Relaxed structures: Fd-3m LaMg2(110) on P41212 SiO2(100)

2 cells of LaMg2(110) on 3 of SiO2(100), with [001] along [011]; the film is strained by −2.0% and −4.1% in the plane and +2.5% along its normal. The learned potential PET-MAD placed the film on the substrate, for up to three pairs of terminations. DFT then relaxed up to 6 Å on each side of the interface, with the rest of the substrate held and the rest of the film rigid, and the same atoms of each slab alone.

The interface (16 La, 32 Mg, 96 O and 48 Si atoms), relaxed in r2SCAN+rVV10:
192
Lattice="4.9536 6.8552 0 -9.9073 6.8552 0 0 0 44.8" pbc="T T F"
O -3.817 3.572 6.71
O 1.137 3.572 6.71
O -3.817 10.427 6.71
O -4.325 6.293 7.189
O 0.629 6.293 7.189
O -4.325 13.148 7.189
O -6.868 5.474 7.269
O -1.915 5.474 7.269
O 3.039 5.474 7.269
Si -3.462 4.84 7.472
Si 1.492 4.84 7.472
Si -5.82 6.593 7.514
Si -0.867 6.593 7.514
Si 4.087 6.593 7.514
Si -3.462 11.696 7.472
O -1.288 1.179 7.98
O -6.242 8.034 7.98
O -1.288 8.034 7.98
O -3.611 4.765 9.13
O 1.343 4.765 9.13
O -3.611 11.62 9.13
Si -1.517 1.758 9.505
Si -6.471 8.613 9.505
Si -1.517 8.613 9.505
O -3.048 2.177 9.702
O -8.001 9.032 9.702
O -3.048 9.032 9.702
O -0.561 3.012 9.789
O -5.515 9.867 9.789
O -0.561 9.867 9.789
Si -3.976 3.47 10.012
Si 0.978 3.47 10.012
Si -3.976 10.325 10.012
O -6.112 7.317 10.414
O -1.158 7.317 10.414
O 3.796 7.317 10.414
O -3.779 3.877 11.561
O 1.174 3.877 11.561
O -3.779 10.733 11.561
Si -5.918 6.855 11.957
Si -0.964 6.855 11.957
Si 3.989 6.855 11.957
O -4.385 6.405 12.167
O 0.569 6.405 12.167
O -4.385 13.261 12.167
O -6.862 5.591 12.295
O -1.908 5.591 12.295
O 3.046 5.591 12.295
Si -3.441 5.141 12.505
Si 1.512 5.141 12.505
Si -3.441 11.997 12.505
O -1.303 1.264 12.9
O -6.256 8.119 12.9
O -1.303 8.119 12.9
O -3.651 4.691 14.038
O 1.302 4.691 14.038
O -3.651 11.547 14.038
Si -1.512 1.714 14.434
Si -6.466 8.569 14.434
Si -1.513 8.569 14.434
O -3.046 2.164 14.644
O -7.999 9.019 14.644
O -3.046 9.019 14.644
O -0.569 2.978 14.772
O -5.523 9.833 14.772
O -0.569 9.833 14.772
Si -3.989 3.428 14.982
Si 0.964 3.428 14.982
Si -3.989 10.283 14.982
O -6.128 7.305 15.377
O -1.174 7.305 15.377
O 3.779 7.305 15.377
O -3.779 3.877 16.515
O 1.174 3.877 16.515
O -3.779 10.733 16.515
Si -5.918 6.855 16.91
Si -0.964 6.855 16.91
Si 3.989 6.855 16.91
O -4.385 6.405 17.12
O 0.569 6.405 17.12
O -4.385 13.261 17.12
O -6.862 5.591 17.248
O -1.908 5.591 17.248
O 3.046 5.591 17.248
Si -3.441 5.141 17.458
Si 1.512 5.141 17.458
Si -3.441 11.997 17.458
O -1.303 1.264 17.854
O -6.256 8.119 17.854
O -1.303 8.119 17.854
O -3.651 4.691 18.992
O 1.302 4.691 18.992
O -3.651 11.547 18.992
Si -1.512 1.714 19.387
Si -6.466 8.569 19.387
Si -1.513 8.569 19.387
O -3.046 2.164 19.597
O -7.999 9.019 19.597
O -3.046 9.019 19.597
O -0.569 2.978 19.725
O -5.523 9.833 19.725
O -0.569 9.833 19.725
Si -3.989 3.428 19.935
Si 0.964 3.428 19.935
Si -3.989 10.283 19.935
O -1.286 7.164 20.163
O -6.027 7.272 20.276
O 3.743 7.339 20.385
O 1.13 3.961 21.449
O -3.728 3.803 21.477
O -3.77 10.8 21.467
Si -1.038 6.847 21.712
Si -5.802 6.867 21.829
O 0.539 6.551 21.882
Si 3.932 6.917 21.931
O -4.429 13.336 22.11
O -6.894 5.744 22.224
O -4.35 6.225 22.195
Si 1.424 5.27 22.347
O -1.806 5.505 22.301
O 2.991 5.641 22.261
Si -3.459 12.072 22.411
Si -3.369 4.981 22.492
O -1.619 8.114 22.494
O -5.891 8.27 22.618
O -1.388 1.291 22.919
O -7.804 9.553 23.846
O 0.937 5.017 23.88
O -3.235 4.419 24.025
O -3.676 11.766 24.003
Si -1.467 8.502 24.076
Si -6.396 8.769 24.07
O -0.123 9.41 24.064
Si -1.246 1.697 24.494
Mg -1.195 5.138 24.485
O -2.776 9.347 24.488
O -0.452 3.142 24.565
O -5.338 9.801 24.775
Si 1.206 3.65 24.885
O -1.369 7.107 24.908
O -6.648 7.482 25.011
Si -3.99 3.232 25.108
O -2.718 2.036 25.152
Si -3.796 10.46 25.162
O -0.414 0.594 25.317
Mg -8.462 6.671 25.297
La -5.426 6.902 27.088
La -1.313 6.848 27.342
Mg 4.227 6.787 27.301
La -6.334 10.203 27.294
Mg -0.591 10.369 27.346
Mg 1.775 8.578 27.383
Mg -3.297 11.705 27.545
La -0.104 3.429 27.605
Mg -3.184 4.353 28.881
Mg 1.733 5.931 28.902
Mg -8.191 7.602 28.866
Mg -3.295 9.216 28.894
La -1.345 1.59 30.391
La -6.318 4.859 30.398
Mg -5.752 8.437 30.439
La -0.115 8.617 30.403
Mg 1.744 3.365 30.53
Mg -0.74 5.119 30.535
Mg -3.257 6.783 30.519
La -5.106 12.022 30.535
Mg -3.221 4.222 32.094
Mg 1.73 5.935 32.094
Mg -8.175 7.65 32.094
Mg -3.224 9.363 32.094
La -1.352 6.754 33.644
Mg 4.217 6.79 33.638
Mg 1.736 8.519 33.643
La -6.305 10.182 33.644
Mg -0.737 10.218 33.638
Mg -3.217 11.947 33.643
La -0.152 3.394 33.693
La -5.106 6.822 33.693
Mg 1.767 5.977 35.195
Mg -3.187 9.405 35.195
Mg -3.22 4.222 35.256
Mg -8.174 7.649 35.256
La -1.335 1.646 36.652
La -6.289 5.074 36.652
Mg -0.714 5.143 36.746
Mg -5.668 8.571 36.746
Mg 1.757 3.399 36.772
Mg -3.197 6.826 36.772
La -0.108 8.613 36.77
La -5.061 12.041 36.77
Mg 1.813 6.089 38.242
Mg -3.141 9.516 38.242

The strained slab of Fd-3m LaMg2(110) alone (16 La and 32 Mg atoms), relaxed in r2SCAN+rVV10:
48
Lattice="4.9536 6.8552 0 -9.9073 6.8552 0 0 0 25.6" pbc="T T F"
Mg -3.216 4.238 6.539
Mg -8.168 7.664 6.538
La -0.099 3.473 8.012
La -5.052 6.903 8.009
Mg 1.721 8.441 8.045
Mg -3.232 11.869 8.046
La -1.401 6.66 8.098
Mg 4.191 6.753 8.052
La -6.352 10.085 8.098
Mg -0.763 10.182 8.053
Mg -3.219 4.19 9.639
Mg 1.709 5.882 9.589
Mg -8.173 7.617 9.639
Mg -3.245 9.31 9.59
La -1.373 1.515 11.145
La -6.327 4.942 11.146
Mg 1.707 3.318 11.185
Mg -0.758 5.025 11.193
Mg -3.247 6.746 11.186
Mg -5.712 8.452 11.193
La -0.154 8.518 11.19
La -5.108 11.945 11.19
Mg -3.24 4.168 12.806
Mg 1.71 5.881 12.805
Mg -8.194 7.595 12.806
Mg -3.243 9.309 12.805
Mg 4.198 6.736 14.349
Mg -0.756 10.164 14.349
La -0.171 3.34 14.404
La -1.371 6.7 14.355
La -5.125 6.768 14.404
Mg 1.717 8.465 14.354
La -6.324 10.127 14.355
Mg -3.237 11.892 14.354
Mg 1.748 5.923 15.907
Mg -3.206 9.35 15.907
Mg -3.24 4.167 15.967
Mg -8.193 7.595 15.967
La -1.354 1.592 17.363
La -6.308 5.019 17.363
Mg 1.738 3.344 17.484
Mg -0.733 5.089 17.457
Mg -3.216 6.772 17.484
Mg -5.687 8.517 17.457
La -0.127 8.559 17.482
La -5.081 11.986 17.482
Mg 1.794 6.034 18.953
Mg -3.16 9.462 18.953

The interface (16 La, 32 Mg, 96 O and 48 Si atoms), relaxed in r2SCAN+rVV10:
192
Lattice="4.9536 6.8552 0 -9.9073 6.8552 0 0 0 44.8" pbc="T T F"
O -3.817 3.572 6.933
O 1.137 3.572 6.933
O -3.817 10.427 6.933
O -4.325 6.293 7.412
O 0.629 6.293 7.412
O -4.325 13.148 7.412
O -6.868 5.474 7.492
O -1.915 5.474 7.492
O 3.039 5.474 7.492
Si -3.462 4.84 7.696
Si 1.492 4.84 7.696
Si -5.82 6.593 7.738
Si -0.867 6.593 7.738
Si 4.087 6.593 7.738
Si -3.462 11.696 7.696
O -1.288 1.179 8.204
O -6.242 8.034 8.204
O -1.288 8.034 8.204
O -3.611 4.765 9.353
O 1.343 4.765 9.353
O -3.611 11.62 9.353
Si -1.517 1.758 9.729
Si -6.471 8.613 9.729
Si -1.517 8.613 9.729
O -3.048 2.177 9.925
O -8.001 9.032 9.925
O -3.048 9.032 9.925
O -0.561 3.012 10.012
O -5.515 9.867 10.012
O -0.561 9.867 10.012
Si -3.976 3.47 10.235
Si 0.978 3.47 10.235
Si -3.976 10.325 10.235
O -6.112 7.317 10.637
O -1.158 7.317 10.637
O 3.796 7.317 10.637
O -3.779 3.877 11.785
O 1.174 3.877 11.785
O -3.779 10.733 11.785
Si -5.918 6.855 12.18
Si -0.964 6.855 12.18
Si 3.989 6.855 12.18
O -4.385 6.405 12.39
O 0.569 6.405 12.39
O -4.385 13.261 12.39
O -6.862 5.591 12.518
O -1.908 5.591 12.518
O 3.046 5.591 12.518
Si -3.441 5.141 12.728
Si 1.512 5.141 12.728
Si -3.441 11.997 12.728
O -1.303 1.264 13.124
O -6.256 8.119 13.124
O -1.303 8.119 13.124
O -3.651 4.691 14.261
O 1.302 4.691 14.261
O -3.651 11.547 14.261
Si -1.512 1.714 14.657
Si -6.466 8.569 14.657
Si -1.513 8.569 14.657
O -3.046 2.164 14.867
O -7.999 9.019 14.867
O -3.046 9.019 14.867
O -0.569 2.978 14.995
O -5.523 9.833 14.995
O -0.569 9.833 14.995
Si -3.989 3.428 15.205
Si 0.964 3.428 15.205
Si -3.989 10.283 15.205
O -6.128 7.305 15.6
O -1.174 7.305 15.6
O 3.779 7.305 15.6
O -3.779 3.877 16.738
O 1.174 3.877 16.738
O -3.779 10.733 16.738
Si -5.918 6.855 17.134
Si -0.964 6.855 17.134
Si 3.989 6.855 17.134
O -4.385 6.405 17.344
O 0.569 6.405 17.344
O -4.385 13.261 17.344
O -6.862 5.591 17.472
O -1.908 5.591 17.472
O 3.046 5.591 17.472
Si -3.441 5.141 17.682
Si 1.512 5.141 17.682
Si -3.441 11.997 17.682
O -1.303 1.264 18.077
O -6.256 8.119 18.077
O -1.303 8.119 18.077
O -3.651 4.691 19.215
O 1.302 4.691 19.215
O -3.651 11.547 19.215
Si -1.512 1.714 19.61
Si -6.466 8.569 19.61
Si -1.513 8.569 19.61
O -3.046 2.164 19.821
O -7.999 9.019 19.821
O -3.046 9.019 19.821
O -0.569 2.978 19.949
O -5.523 9.833 19.949
O -0.569 9.833 19.949
Si -3.989 3.428 20.159
Si 0.964 3.428 20.159
Si -3.989 10.283 20.159
O 3.83 7.223 20.416
O -1.174 7.262 20.516
O -6.162 7.318 20.562
O -3.774 3.825 21.707
O 1.17 3.871 21.698
O -3.747 10.769 21.694
Si -0.983 6.785 22.048
Si 4.019 6.825 21.956
O -4.284 6.394 22.063
Si -5.817 6.866 22.062
O 3.09 5.566 22.346
O 0.567 6.388 22.303
O -4.357 13.289 22.273
O -1.882 5.496 22.441
O -6.8 5.643 22.45
Si -3.453 5.124 22.607
Si 1.55 5.141 22.61
Si -3.385 12.037 22.63
O -1.407 1.28 22.762
O -1.414 8.051 22.947
O -5.949 8.094 23.097
O -3.905 4.867 24.141
Si -1.577 1.861 24.243
O 1.512 4.739 24.185
O -3.553 11.696 24.213
Si -1.714 8.53 24.446
O -7.98 9.02 24.426
O -3.065 2.452 24.502
O -0.523 3.062 24.478
Si -6.39 8.726 24.506
O -3.242 9.098 24.577
O -0.706 9.796 24.797
O -5.597 10.148 24.8
Si 0.987 3.39 25.08
Si -4.124 3.579 25.163
Si -3.96 10.439 25.289
O 3.543 7.581 25.393
O -1.504 7.426 25.595
O -6.092 7.777 25.807
La 3.395 5.421 26.136
La -7.531 5.801 26.799
Mg -1.522 5.912 26.887
Mg -4.408 7.455 27.004
La -2.174 2.287 27.232
Mg -6.829 9.033 27.431
La -1.034 9.209 27.353
Mg 0.75 3.995 27.588
Mg -4.175 4.931 28.514
Mg -4.187 10.155 28.504
Mg 0.893 6.657 28.732
Mg 0.726 1.372 28.819
La -2.384 7.462 30.106
Mg -1.7 10.945 30.221
La 2.763 4.035 30.273
La -1.134 4.226 30.288
La -5.942 7.503 30.289
Mg 0.808 9.249 30.29
Mg -4.136 12.602 30.266
Mg 3.264 7.511 30.363
Mg 0.787 6.646 31.847
Mg 0.833 1.52 31.859
Mg -4.153 4.944 31.86
Mg -4.122 10.066 31.851
Mg -1.661 5.793 33.45
Mg -6.615 9.22 33.45
La -2.274 2.312 33.458
Mg 0.818 4.081 33.452
La -7.228 5.74 33.458
La 3.905 5.85 33.459
Mg -4.136 7.508 33.452
La -1.049 9.278 33.459
Mg 0.826 1.524 35.021
Mg -4.128 4.951 35.021
Mg 0.807 6.631 35.021
Mg -4.146 10.059 35.021
La 2.675 4.007 36.574
La -1.046 4.146 36.575
La -2.279 7.434 36.574
Mg 3.289 7.508 36.585
La -5.999 7.574 36.575
Mg 0.809 9.217 36.578
Mg -1.664 10.935 36.585
Mg -4.145 12.644 36.578
Mg 0.85 1.591 38.101
Mg -4.103 5.019 38.101
Mg 0.783 6.554 38.102
Mg -4.171 9.982 38.102

The strained slab of Fd-3m LaMg2(110) alone (16 La and 32 Mg atoms), relaxed in r2SCAN+rVV10:
48
Lattice="4.9536 6.8552 0 -9.9073 6.8552 0 0 0 24" pbc="T T F"
Mg 0.873 4.045 6.497
Mg -1.604 5.757 6.491
Mg -4.081 7.472 6.497
Mg -6.557 9.187 6.492
La -2.209 2.265 6.586
La -7.166 5.696 6.587
La 3.956 5.824 6.589
La -0.997 9.248 6.59
Mg 0.855 1.446 7.983
Mg -4.099 4.873 7.981
Mg 0.891 6.643 7.983
Mg -4.062 10.072 7.982
La 2.731 3.961 9.538
La -0.982 4.131 9.54
La -2.223 7.389 9.536
La -5.935 7.557 9.539
Mg 3.351 7.474 9.606
Mg 0.874 9.187 9.593
Mg -1.603 10.901 9.606
Mg -4.08 12.615 9.593
Mg 0.875 1.482 11.189
Mg -4.079 4.909 11.188
Mg 0.875 6.613 11.188
Mg -4.079 10.041 11.189
La -2.214 2.28 12.778
Mg 0.878 4.048 12.773
La -7.167 5.708 12.778
Mg -1.601 5.761 12.77
La 3.965 5.818 12.779
Mg -4.075 7.476 12.773
Mg -6.555 9.188 12.77
La -0.988 9.246 12.779
Mg 0.887 1.491 14.341
Mg -4.067 4.919 14.341
Mg 0.868 6.599 14.341
Mg -4.086 10.027 14.341
La 2.735 3.974 15.894
La -0.985 4.114 15.895
La -2.218 7.402 15.894
La -5.939 7.542 15.895
Mg 3.35 7.475 15.905
Mg 0.869 9.184 15.899
Mg -1.604 10.903 15.905
Mg -4.085 12.612 15.899
Mg 0.911 1.558 17.421
Mg -4.043 4.986 17.421
Mg 0.843 6.521 17.423
Mg -4.11 9.949 17.423

The interface (16 La, 32 Mg, 96 O and 48 Si atoms), relaxed in r2SCAN+rVV10:
192
Lattice="4.9536 6.8552 0 -9.9073 6.8552 0 0 0 46.08" pbc="T T F"
O -6.232 7.179 6.831
O -1.278 7.179 6.831
O 3.676 7.179 6.831
Si -5.951 7.031 8.308
Si -0.997 7.031 8.308
Si 3.956 7.031 8.308
O -9.335 6.581 8.778
O -4.381 6.581 8.778
O 0.573 6.581 8.778
O -6.78 5.717 9.091
O -1.826 5.717 9.091
O 3.128 5.717 9.091
O -1.304 1.395 9.378
Si -3.35 5.606 9.383
Si 1.604 5.606 9.383
O -6.258 8.251 9.378
O -1.305 8.251 9.378
Si -3.35 12.461 9.383
O -3.793 4.533 10.431
O 1.16 4.533 10.431
O -3.793 11.389 10.431
Si -1.573 1.703 10.916
Si -6.527 8.559 10.916
Si -1.573 8.559 10.916
O -8.092 8.934 11.151
O -3.138 8.934 11.151
O 1.815 8.934 11.151
O -0.68 2.967 11.396
O -5.633 9.822 11.396
O -0.68 9.822 11.396
Si -4.078 3.332 11.507
Si 0.876 3.332 11.507
Si -4.078 10.187 11.507
O -6.164 7.269 11.83
O -1.21 7.269 11.83
O 3.744 7.269 11.83
O -3.779 3.877 12.981
O 1.174 3.877 12.981
O -3.779 10.733 12.981
Si -5.918 6.855 13.376
Si -0.964 6.855 13.376
Si 3.989 6.855 13.376
O -4.385 6.405 13.587
O 0.569 6.405 13.587
O -4.385 13.261 13.587
O -6.862 5.591 13.715
O -1.908 5.591 13.715
O 3.046 5.591 13.715
Si -3.441 5.141 13.925
Si 1.512 5.141 13.925
Si -3.441 11.997 13.925
O -1.303 1.264 14.32
O -6.256 8.119 14.32
O -1.303 8.119 14.32
O -3.651 4.691 15.458
O 1.302 4.691 15.458
O -3.651 11.547 15.458
Si -1.512 1.714 15.853
Si -6.466 8.569 15.853
Si -1.513 8.569 15.853
O -3.046 2.164 16.063
O -7.999 9.019 16.063
O -3.046 9.019 16.063
O -0.569 2.978 16.192
O -5.523 9.833 16.192
O -0.569 9.833 16.192
Si -3.989 3.428 16.401
Si 0.964 3.428 16.401
Si -3.989 10.283 16.401
O -6.128 7.305 16.797
O -1.174 7.305 16.797
O 3.779 7.305 16.797
O -3.779 3.877 17.935
O 1.174 3.877 17.935
O -3.779 10.733 17.935
Si -5.918 6.855 18.33
Si -0.964 6.855 18.33
Si 3.989 6.855 18.33
O -4.385 6.405 18.54
O 0.569 6.405 18.54
O -4.385 13.261 18.54
O -6.862 5.591 18.668
O -1.908 5.591 18.668
O 3.046 5.591 18.668
Si -3.441 5.141 18.878
Si 1.512 5.141 18.878
Si -3.441 11.997 18.878
O -1.303 1.264 19.274
O -6.256 8.119 19.274
O -1.303 8.119 19.274
O -3.651 4.691 20.412
O 1.302 4.691 20.412
O -3.651 11.547 20.412
Si -1.512 1.714 20.807
Si -6.466 8.569 20.807
Si -1.513 8.569 20.807
O -3.046 2.164 21.017
O -7.999 9.019 21.017
O -3.046 9.019 21.017
O -0.569 2.978 21.145
O -5.523 9.833 21.145
O -0.569 9.833 21.145
Si -3.989 3.428 21.355
Si 0.964 3.428 21.355
Si -3.989 10.283 21.355
O -1.196 7.342 21.804
O 3.746 7.323 21.761
O -6.116 7.356 21.824
O -3.758 3.837 22.892
O 1.168 3.817 22.891
O -3.694 10.79 22.862
O 0.682 6.376 23.325
Si -0.877 6.802 23.293
Si 3.976 6.799 23.259
O 3.157 5.417 23.423
O -9.303 6.492 23.386
Si -5.82 6.927 23.356
O -4.307 6.362 23.466
O -1.812 5.501 23.569
Si 1.602 5.117 23.724
Si -3.358 5.105 23.794
O -6.839 5.723 23.761
Si -3.429 12.09 23.781
O 3.471 7.831 24.392
O -1.147 7.905 24.421
O -5.926 8.195 24.36
O -3.594 4.646 25.341
O 1.405 4.763 25.283
O -3.859 11.654 25.293
O 0.513 2.236 25.361
O -1.868 9.96 25.707
Si -0.868 1.449 25.856
Si -5.893 8.39 26.015
Si -1.076 8.489 25.96
Si 1.427 3.347 26.067
O 0.535 9.015 26.122
O -6.948 9.689 26.241
O -1.864 2.768 26.313
Si -3.359 3.387 26.332
Si -3.299 10.458 26.255
O -4.44 9.3 26.424
O 0.893 3.691 27.564
O -3.026 11.251 27.656
O -3.722 3.95 27.824
La -5.73 5.394 27.93
La -4.808 12.757 28.079
Mg -2.298 7.223 28.24
Mg 0.127 5.307 28.483
Mg -4.895 8.721 28.544
Mg 2.532 3.574 28.76
La 0.537 8.604 28.829
La -0.613 2.099 28.882
Mg -2.738 4.523 29.796
Mg -7.517 7.8 30.036
Mg -2.489 9.783 29.959
Mg 2.448 6.178 30.193
La -0.726 6.784 31.423
La -4.304 7.26 31.381
Mg -5.036 3.69 31.622
Mg -7.466 5.371 31.632
La -5.674 10.366 31.57
Mg -0.071 0.161 31.679
Mg -2.607 1.946 31.734
La 0.494 3.631 31.817
Mg -2.619 4.54 33.215
Mg 2.392 6.195 33.248
Mg -7.473 7.892 33.222
Mg -2.544 9.636 33.187
La -0.699 1.88 34.834
Mg 2.393 3.648 34.828
La -5.652 5.308 34.834
Mg -0.086 5.36 34.825
Mg -2.56 7.076 34.828
Mg -5.04 8.788 34.825
La 0.527 8.846 34.835
La -4.427 12.273 34.835
Mg -2.552 4.519 36.397
Mg 2.383 6.199 36.396
Mg -7.506 7.947 36.397
Mg -2.571 9.627 36.396
La -0.703 7.002 37.949
La -5.657 10.43 37.949
Mg -0.089 0.22 37.96
Mg -2.57 1.929 37.954
Mg -5.043 3.648 37.96
La 0.53 3.714 37.95
Mg -7.523 5.356 37.954
La -4.424 7.142 37.95
Mg -2.528 4.586 39.477
Mg 2.358 6.121 39.478
Mg -7.481 8.014 39.477
Mg -2.595 9.549 39.478
